Relaxed structures from a DFT study of these cases:
- SiH4 adsorbed on bare Cu(111)
- the reaction SiH4 → SiH3* + H* on bare Cu(111)

They can include metastable forms and reference structures, such as a clean host or a free molecule. Learned potentials proposed many of the starting structures, and made any amorphous part.

A slab (Cu64H4Si), relaxed in r2SCAN+rVV10 with the first 32 atoms held:
69
Lattice="10.07 0 0 -5.035 8.7209 0 0 0 22.5" pbc="T T F"
Cu 0 1.454 6
Cu 2.518 1.454 6
Cu 5.035 1.454 6
Cu 7.552 1.454 6
Cu -1.259 3.634 6
Cu 1.259 3.634 6
Cu 3.776 3.634 6
Cu 6.294 3.634 6
Cu -2.518 5.814 6
Cu 0 5.814 6
Cu 2.518 5.814 6
Cu 5.035 5.814 6
Cu -3.776 7.994 6
Cu -1.259 7.994 6
Cu 1.259 7.994 6
Cu 3.776 7.994 6
Cu 1.259 0.727 8.056
Cu 3.776 0.727 8.056
Cu 6.294 0.727 8.056
Cu 8.811 0.727 8.056
Cu 0 2.907 8.056
Cu 2.518 2.907 8.056
Cu 5.035 2.907 8.056
Cu 7.552 2.907 8.056
Cu -1.259 5.087 8.056
Cu 1.259 5.087 8.056
Cu 3.776 5.087 8.056
Cu 6.294 5.087 8.056
Cu -2.518 7.267 8.056
Cu 0 7.267 8.056
Cu 2.518 7.267 8.056
Cu 5.035 7.267 8.056
Cu 2.506 0.002 10.085
Cu 5.023 0.001 10.093
Cu 7.549 0.002 10.093
Cu 10.066 0.002 10.085
Cu 1.251 2.194 10.109
Cu 3.764 2.182 10.093
Cu 6.286 2.185 10.098
Cu 8.808 2.183 10.093
Cu 0.002 4.37 10.134
Cu 2.5 4.37 10.133
Cu 5.027 4.37 10.093
Cu 7.545 4.37 10.094
Cu -1.258 6.54 10.111
Cu 1.251 6.534 10.134
Cu 3.76 6.54 10.11
Cu 6.286 6.549 10.085
Cu -0.021 1.441 12.121
Cu 2.519 1.44 12.123
Cu 5.027 1.46 12.136
Cu 7.54 1.461 12.135
Cu -1.312 3.615 12.107
Cu 3.81 3.614 12.107
Cu 6.284 3.637 12.136
Cu -2.549 5.819 12.125
Cu 5.047 5.819 12.123
Cu -3.786 8 12.123
Cu -1.279 8.019 12.125
Cu 1.248 8.05 12.106
Cu 3.777 8.018 12.121
Cu 1.249 3.586 12.204
Cu -0.057 5.847 12.203
Cu 2.554 5.846 12.203
H 1.258 3.503 13.877
H -0.14 5.897 13.868
H 2.629 5.882 13.878
Si 1.243 5.097 14.054
H 1.227 5.103 15.542

A slab (Cu64H4Si), relaxed in r2SCAN+rVV10 with the first 32 atoms held:
69
Lattice="10.07 0 0 -5.035 8.7209 0 0 0 22.5" pbc="T T F"
Cu 0 1.454 6
Cu 2.518 1.454 6
Cu 5.035 1.454 6
Cu 7.552 1.454 6
Cu -1.259 3.634 6
Cu 1.259 3.634 6
Cu 3.776 3.634 6
Cu 6.294 3.634 6
Cu -2.518 5.814 6
Cu 0 5.814 6
Cu 2.518 5.814 6
Cu 5.035 5.814 6
Cu -3.776 7.994 6
Cu -1.259 7.994 6
Cu 1.259 7.994 6
Cu 3.776 7.994 6
Cu 1.259 0.727 8.056
Cu 3.776 0.727 8.056
Cu 6.294 0.727 8.056
Cu 8.811 0.727 8.056
Cu 0 2.907 8.056
Cu 2.518 2.907 8.056
Cu 5.035 2.907 8.056
Cu 7.552 2.907 8.056
Cu -1.259 5.087 8.056
Cu 1.259 5.087 8.056
Cu 3.776 5.087 8.056
Cu 6.294 5.087 8.056
Cu -2.518 7.267 8.056
Cu 0 7.267 8.056
Cu 2.518 7.267 8.056
Cu 5.035 7.267 8.056
Cu 2.507 0.003 10.094
Cu 5.023 0 10.102
Cu 7.546 0.003 10.092
Cu 10.063 0.002 10.089
Cu 1.25 2.194 10.112
Cu 3.764 2.183 10.103
Cu 6.285 2.184 10.098
Cu 8.807 2.185 10.095
Cu -2.523 4.369 10.096
Cu 0.003 4.371 10.142
Cu 2.501 4.357 10.112
Cu 5.027 4.366 10.092
Cu -1.259 6.539 10.113
Cu 1.239 6.54 10.113
Cu 3.768 6.545 10.089
Cu 6.284 6.548 10.089
Cu -0.026 1.43 12.118
Cu 2.515 1.446 12.134
Cu 5.028 1.46 12.136
Cu 7.539 1.458 12.134
Cu -1.302 3.62 12.119
Cu 3.797 3.632 12.121
Cu 6.281 3.637 12.133
Cu -2.563 5.82 12.12
Cu 2.532 5.834 12.117
Cu 5.021 5.819 12.129
Cu -3.793 7.997 12.126
Cu -1.277 8.012 12.135
Cu 1.257 8.028 12.12
Cu 3.764 7.997 12.13
Cu 1.264 3.614 12.216
Cu -0.029 5.843 12.217
H 1.439 3.3 13.787
H -0.235 6.14 13.787
Si 0.597 4.717 14.182
H -0.456 4.101 15.03
H 1.63 5.323 15.062

A slab (Cu64H4Si), relaxed in r2SCAN+rVV10 with the first 32 atoms held:
69
Lattice="10.07 0 0 -5.035 8.7209 0 0 0 22.5" pbc="T T F"
Cu 0 1.454 6
Cu 2.518 1.454 6
Cu 5.035 1.454 6
Cu 7.552 1.454 6
Cu -1.259 3.634 6
Cu 1.259 3.634 6
Cu 3.776 3.634 6
Cu 6.294 3.634 6
Cu -2.518 5.814 6
Cu 0 5.814 6
Cu 2.518 5.814 6
Cu 5.035 5.814 6
Cu -3.776 7.994 6
Cu -1.259 7.994 6
Cu 1.259 7.994 6
Cu 3.776 7.994 6
Cu 1.259 0.727 8.056
Cu 3.776 0.727 8.056
Cu 6.294 0.727 8.056
Cu 8.811 0.727 8.056
Cu 0 2.907 8.056
Cu 2.518 2.907 8.056
Cu 5.035 2.907 8.056
Cu 7.552 2.907 8.056
Cu -1.259 5.087 8.056
Cu 1.259 5.087 8.056
Cu 3.776 5.087 8.056
Cu 6.294 5.087 8.056
Cu -2.518 7.267 8.056
Cu 0 7.267 8.056
Cu 2.518 7.267 8.056
Cu 5.035 7.267 8.056
Cu 5.015 0 10.113
Cu 7.544 0.005 10.089
Cu 10.061 0.007 10.089
Cu 1.249 2.183 10.094
Cu 3.765 2.18 10.102
Cu 6.287 2.184 10.092
Cu 8.804 2.183 10.089
Cu -2.521 4.365 10.095
Cu -0.008 4.374 10.112
Cu 2.504 4.364 10.103
Cu 5.027 4.364 10.098
Cu -3.782 6.549 10.096
Cu 1.242 6.538 10.112
Cu 3.768 6.547 10.092
Cu -1.255 6.551 10.141
Cu -2.518 8.72 10.112
Cu -0.016 1.456 12.126
Cu 2.5 1.471 12.136
Cu 5.034 1.487 12.121
Cu 7.54 1.456 12.13
Cu -1.285 3.61 12.118
Cu 1.256 3.626 12.135
Cu 3.77 3.64 12.136
Cu 6.281 3.638 12.134
Cu -2.561 5.8 12.118
Cu 2.538 5.813 12.122
Cu 5.023 5.817 12.133
Cu -3.822 8 12.12
Cu 1.272 8.014 12.118
Cu 3.762 7.999 12.129
Cu 0.005 5.795 12.216
Cu -1.288 8.024 12.216
H 0.175 5.472 13.784
H -1.507 8.319 13.783
Si -0.678 6.888 14.178
H -1.733 6.261 15.016
H 0.346 7.492 15.069

A slab (Cu64H4Si), relaxed in r2SCAN+rVV10 with the first 32 atoms held:
69
Lattice="10.07 0 0 -5.035 8.7209 0 0 0 22.5" pbc="T T F"
Cu 0 1.454 6
Cu 2.518 1.454 6
Cu 5.035 1.454 6
Cu 7.552 1.454 6
Cu -1.259 3.634 6
Cu 1.259 3.634 6
Cu 3.776 3.634 6
Cu 6.294 3.634 6
Cu -2.518 5.814 6
Cu 0 5.814 6
Cu 2.518 5.814 6
Cu 5.035 5.814 6
Cu -3.776 7.994 6
Cu -1.259 7.994 6
Cu 1.259 7.994 6
Cu 3.776 7.994 6
Cu 1.259 0.727 8.056
Cu 3.776 0.727 8.056
Cu 6.294 0.727 8.056
Cu 8.811 0.727 8.056
Cu 0 2.907 8.056
Cu 2.518 2.907 8.056
Cu 5.035 2.907 8.056
Cu 7.552 2.907 8.056
Cu -1.259 5.087 8.056
Cu 1.259 5.087 8.056
Cu 3.776 5.087 8.056
Cu 6.294 5.087 8.056
Cu -2.518 7.267 8.056
Cu 0 7.267 8.056
Cu 2.518 7.267 8.056
Cu 5.035 7.267 8.056
Cu 2.508 0.002 10.087
Cu 5.027 0.003 10.101
Cu 7.549 0.002 10.087
Cu 10.062 0.002 10.082
Cu -1.265 2.195 10.11
Cu 1.251 2.195 10.109
Cu 3.767 2.185 10.101
Cu 6.287 2.185 10.101
Cu -2.517 4.36 10.111
Cu 2.5 4.359 10.109
Cu 5.028 4.369 10.088
Cu -1.258 6.539 10.112
Cu 1.243 6.538 10.11
Cu 3.771 6.546 10.083
Cu 6.284 6.546 10.084
Cu -0.007 4.364 10.17
Cu -0.009 1.415 12.104
Cu 2.524 1.44 12.127
Cu 7.528 1.44 12.125
Cu 5.025 1.458 12.137
Cu 3.791 3.634 12.127
Cu 6.261 3.635 12.127
Cu -2.565 5.841 12.106
Cu 2.547 5.84 12.104
Cu 5.026 5.82 12.126
Cu -3.787 7.998 12.127
Cu -1.276 8.021 12.125
Cu 1.258 8.021 12.124
Cu 3.769 7.998 12.124
Cu -1.316 3.611 12.207
Cu 1.299 3.611 12.206
Cu -0.009 5.875 12.206
H -1.387 3.58 13.881
H 1.38 3.562 13.868
H -0.024 5.959 13.876
Si -0.002 4.364 14.053
H 0.013 4.362 15.541

A slab (Cu64H4Si), relaxed in r2SCAN+rVV10 with the first 32 atoms held:
69
Lattice="10.07 0 0 -5.035 8.7209 0 0 0 22.5" pbc="T T F"
Cu 0 1.454 6
Cu 2.518 1.454 6
Cu 5.035 1.454 6
Cu 7.552 1.454 6
Cu -1.259 3.634 6
Cu 1.259 3.634 6
Cu 3.776 3.634 6
Cu 6.294 3.634 6
Cu -2.518 5.814 6
Cu 0 5.814 6
Cu 2.518 5.814 6
Cu 5.035 5.814 6
Cu -3.776 7.994 6
Cu -1.259 7.994 6
Cu 1.259 7.994 6
Cu 3.776 7.994 6
Cu 1.259 0.727 8.056
Cu 3.776 0.727 8.056
Cu 6.294 0.727 8.056
Cu 8.811 0.727 8.056
Cu 0 2.907 8.056
Cu 2.518 2.907 8.056
Cu 5.035 2.907 8.056
Cu 7.552 2.907 8.056
Cu -1.259 5.087 8.056
Cu 1.259 5.087 8.056
Cu 3.776 5.087 8.056
Cu 6.294 5.087 8.056
Cu -2.518 7.267 8.056
Cu 0 7.267 8.056
Cu 2.518 7.267 8.056
Cu 5.035 7.267 8.056
Cu 2.506 0.001 10.094
Cu 5.031 0.001 10.093
Cu 7.55 0.002 10.085
Cu 10.058 0.002 10.084
Cu -1.266 2.194 10.11
Cu 1.246 2.183 10.093
Cu 3.767 2.185 10.097
Cu 6.29 2.182 10.094
Cu -2.516 4.371 10.135
Cu -0.017 4.37 10.133
Cu 2.509 4.369 10.093
Cu 5.028 4.371 10.094
Cu -3.776 6.54 10.111
Cu -1.266 6.534 10.134
Cu 1.244 6.539 10.11
Cu 3.769 6.549 10.085
Cu 0.002 1.439 12.123
Cu 7.532 1.439 12.123
Cu 2.51 1.459 12.136
Cu 5.023 1.46 12.134
Cu 1.294 3.614 12.107
Cu 3.767 3.636 12.137
Cu 6.241 3.614 12.107
Cu 2.531 5.819 12.123
Cu 5.004 5.818 12.124
Cu -3.797 8.017 12.125
Cu -1.269 8.049 12.105
Cu 1.26 8.018 12.121
Cu 3.767 7.998 12.123
Cu -1.268 3.585 12.206
Cu -2.572 5.846 12.205
Cu 0.038 5.846 12.204
H -1.252 3.502 13.878
H -2.661 5.904 13.865
H 0.114 5.874 13.881
Si -1.276 5.095 14.053
H -1.299 5.1 15.541

A slab (Cu64H4Si), relaxed in r2SCAN+rVV10 with the first 32 atoms held:
69
Lattice="10.07 0 0 -5.035 8.7209 0 0 0 22.5" pbc="T T F"
Cu 0 1.454 6
Cu 2.518 1.454 6
Cu 5.035 1.454 6
Cu 7.552 1.454 6
Cu -1.259 3.634 6
Cu 1.259 3.634 6
Cu 3.776 3.634 6
Cu 6.294 3.634 6
Cu -2.518 5.814 6
Cu 0 5.814 6
Cu 2.518 5.814 6
Cu 5.035 5.814 6
Cu -3.776 7.994 6
Cu -1.259 7.994 6
Cu 1.259 7.994 6
Cu 3.776 7.994 6
Cu 1.259 0.727 8.056
Cu 3.776 0.727 8.056
Cu 6.294 0.727 8.056
Cu 8.811 0.727 8.056
Cu 0 2.907 8.056
Cu 2.518 2.907 8.056
Cu 5.035 2.907 8.056
Cu 7.552 2.907 8.056
Cu -1.259 5.087 8.056
Cu 1.259 5.087 8.056
Cu 3.776 5.087 8.056
Cu 6.294 5.087 8.056
Cu -2.518 7.267 8.056
Cu 0 7.267 8.056
Cu 2.518 7.267 8.056
Cu 5.035 7.267 8.056
Cu 2.512 0.01 10.102
Cu 5.026 0.017 10.113
Cu 7.547 0.016 10.112
Cu 10.061 0.01 10.102
Cu 1.251 2.187 10.094
Cu 3.777 2.181 10.113
Cu 6.286 2.172 10.142
Cu 8.795 2.18 10.112
Cu -0.005 4.365 10.089
Cu 2.507 4.365 10.089
Cu 5.025 4.361 10.096
Cu 7.547 4.361 10.095
Cu -1.265 6.544 10.092
Cu 1.251 6.546 10.089
Cu 3.767 6.544 10.092
Cu 6.286 6.546 10.098
Cu 0.005 1.459 12.135
Cu 2.493 1.46 12.135
Cu 1.248 3.646 12.126
Cu -1.251 3.668 12.118
Cu 3.748 3.67 12.119
Cu 6.284 3.678 12.118
Cu -2.528 5.823 12.135
Cu -0.009 5.823 12.13
Cu 2.506 5.823 12.129
Cu 5.026 5.823 12.134
Cu -3.785 7.996 12.135
Cu -1.288 7.978 12.121
Cu 1.248 7.971 12.117
Cu 3.787 7.977 12.121
Cu 4.996 1.464 12.217
Cu 7.572 1.459 12.217
H 4.633 1.509 13.785
H 7.934 1.479 13.786
Si 6.284 1.509 14.181
H 6.295 2.74 15.013
H 6.273 0.323 15.076

A slab (Cu64H4Si), relaxed in r2SCAN+rVV10 with the first 32 atoms held:
69
Lattice="10.07 0 0 -5.035 8.7209 0 0 0 22.5" pbc="T T F"
Cu 0 1.454 6
Cu 2.518 1.454 6
Cu 5.035 1.454 6
Cu 7.552 1.454 6
Cu -1.259 3.634 6
Cu 1.259 3.634 6
Cu 3.776 3.634 6
Cu 6.294 3.634 6
Cu -2.518 5.814 6
Cu 0 5.814 6
Cu 2.518 5.814 6
Cu 5.035 5.814 6
Cu -3.776 7.994 6
Cu -1.259 7.994 6
Cu 1.259 7.994 6
Cu 3.776 7.994 6
Cu 1.259 0.727 8.056
Cu 3.776 0.727 8.056
Cu 6.294 0.727 8.056
Cu 8.811 0.727 8.056
Cu 0 2.907 8.056
Cu 2.518 2.907 8.056
Cu 5.035 2.907 8.056
Cu 7.552 2.907 8.056
Cu -1.259 5.087 8.056
Cu 1.259 5.087 8.056
Cu 3.776 5.087 8.056
Cu 6.294 5.087 8.056
Cu -2.518 7.267 8.056
Cu 0 7.267 8.056
Cu 2.518 7.267 8.056
Cu 5.035 7.267 8.056
Cu 0.012 0.005 10.13
Cu 2.509 0.017 10.102
Cu 7.546 0.006 10.088
Cu -1.258 2.178 10.102
Cu 1.249 2.182 10.082
Cu 3.762 2.181 10.106
Cu 6.288 2.185 10.083
Cu -2.525 4.385 10.111
Cu 0 4.354 10.106
Cu 2.503 4.358 10.108
Cu 5.028 4.363 10.091
Cu -1.265 6.542 10.08
Cu 1.252 6.547 10.093
Cu 3.771 6.547 10.087
Cu 6.286 6.546 10.083
Cu -0.023 8.716 10.114
Cu 5.031 1.457 12.116
Cu 7.538 1.456 12.117
Cu -1.284 3.646 12.119
Cu 3.784 3.648 12.129
Cu 6.285 3.637 12.122
Cu 0.009 5.812 12.105
Cu 2.511 5.825 12.121
Cu 5.011 5.812 12.113
Cu 1.251 8 12.123
Cu 3.763 7.997 12.115
Cu -0.008 1.464 12.18
Cu 2.502 1.486 12.171
Cu 1.251 3.631 12.18
Cu -2.526 5.818 12.174
Cu -3.782 7.982 12.175
Cu -1.263 7.992 12.166
H -2.521 7.274 13.106
Si 1.252 2.188 14.192
H 0.039 1.476 14.705
H 2.432 1.472 14.766
H 1.233 3.549 14.809
